Relaxed structures: P63/mmc La(0001) on Cmcm ZrGe2(001)

7 cells of La(0001) on 3 of ZrGe2(001), with [11-20] along [100]; the film is strained by +1.6% and −0.2% in the plane and −0.7% along its normal. The learned potential PET-MAD placed the film on the substrate, for up to three pairs of terminations. DFT then relaxed up to 6 Å on each side of the interface, with the rest of the substrate held and the rest of the film rigid, and the same atoms of each slab alone.

The interface (Ge42La28Zr21), relaxed in r2SCAN+rVV10:
91
Lattice="3.81 0 0 -1.905 22.6963 0 0 0 35.84" pbc="T T F"
Ge 0.006 7.036 6.638
Ge 1.911 14.602 6.638
Ge 0.006 22.167 6.638
Ge 1.912 3.733 6.791
Ge 0.007 11.298 6.791
Ge 1.912 18.863 6.791
Zr 0.001 1.551 6.914
Zr 1.906 9.117 6.914
Zr 0.001 16.682 6.914
Ge 0.004 3.799 8.563
Zr 1.907 5.997 8.588
Ge 1.909 11.365 8.563
Zr 0.002 13.562 8.588
Ge 0.005 18.93 8.563
Zr 1.907 21.128 8.588
Ge 1.905 0.858 8.733
Ge 0 8.424 8.733
Ge 1.905 15.989 8.733
Ge 1.908 3.803 10.542
Ge 0.001 6.661 10.547
Ge 0.003 11.368 10.542
Ge 1.906 14.226 10.547
Ge 1.908 18.934 10.542
Ge 0.001 21.791 10.547
Zr -0.001 1.632 10.592
Zr 1.905 9.197 10.592
Zr 0 16.762 10.592
Ge 1.905 0.874 12.431
Ge 0 3.788 12.431
Zr 1.905 5.966 12.431
Ge 0 8.439 12.431
Ge 1.905 11.353 12.431
Zr 0 13.532 12.431
Ge 1.905 16.005 12.431
Ge 0 18.919 12.431
Zr 1.905 21.097 12.431
Zr 0.007 1.61 14.26
Ge 1.91 3.795 14.311
Ge -0.002 6.631 14.299
Zr 1.899 9.156 14.278
Ge -0.007 11.369 14.347
Zr -0.001 16.733 14.3
Ge 1.906 18.941 14.325
Ge 0.004 21.8 14.301
Ge 1.901 14.22 14.385
Ge 1.923 0.894 16.094
Ge -0.014 8.345 16.097
Ge 0.006 3.802 16.243
Zr 1.902 5.951 16.218
Ge 1.901 16.009 16.173
Ge 0.006 19.006 16.248
Zr 1.913 21.172 16.199
Ge 1.888 11.326 16.329
Zr -0.005 13.527 16.391
Zr 0.029 1.577 17.876
Zr 1.884 8.948 17.864
Zr -0.009 16.832 17.924
Ge 1.921 3.704 18.059
Ge -0.037 11.009 18.135
Ge 1.911 19.007 18.061
Ge -0.017 6.873 18.242
Ge 0.02 22.183 18.177
Ge 1.894 14.652 18.316
La 1.824 12.144 20.138
La 1.904 21.197 20.247
La 1.893 5.732 20.293
La 2.011 1.857 20.669
La -0.011 9 20.677
La -0.006 15.036 20.739
La 1.711 18.003 20.863
La 3.18 6.476 23.527
La 1.343 22.656 23.47
La 0.987 3.322 23.553
La 1.365 9.75 23.646
La -0.539 12.896 23.608
La 1.335 16.086 23.605
La -0.468 19.511 23.608
La 3.234 2.489 26.558
La 1.329 5.731 26.558
La -0.576 8.974 26.558
La 1.329 12.216 26.558
La -0.576 15.458 26.558
La 1.329 18.701 26.558
La -0.576 21.943 26.558
La 1.322 1.37 29.308
La 3.227 4.612 29.308
La 1.322 7.855 29.308
La -0.583 11.097 29.308
La 1.322 14.339 29.308
La -0.583 17.582 29.308
La 1.322 20.824 29.308

The strained slab of P63/mmc La(0001) alone (La28), relaxed in r2SCAN+rVV10:
28
Lattice="3.81 0 0 -1.905 22.6963 0 0 0 21.6" pbc="T T F"
La 3.277 2.674 6.38
La 1.372 5.916 6.38
La -0.533 9.159 6.38
La 1.372 12.401 6.38
La -0.533 15.643 6.38
La 1.372 18.886 6.38
La -0.533 22.128 6.38
La 3.271 0.267 9.243
La 1.366 3.509 9.243
La -0.539 6.751 9.243
La 1.366 9.994 9.243
La -0.539 13.236 9.243
La 1.366 16.478 9.243
La -0.539 19.721 9.243
La 3.273 2.723 12.34
La 1.368 5.965 12.34
La -0.537 9.208 12.34
La 1.368 12.45 12.34
La -0.537 15.692 12.34
La 1.368 18.935 12.34
La -0.537 22.177 12.34
La 1.361 1.604 15.091
La 3.266 4.846 15.091
La 1.361 8.089 15.091
La -0.544 11.331 15.091
La 1.361 14.573 15.091
La -0.544 17.816 15.091
La 1.361 21.058 15.091
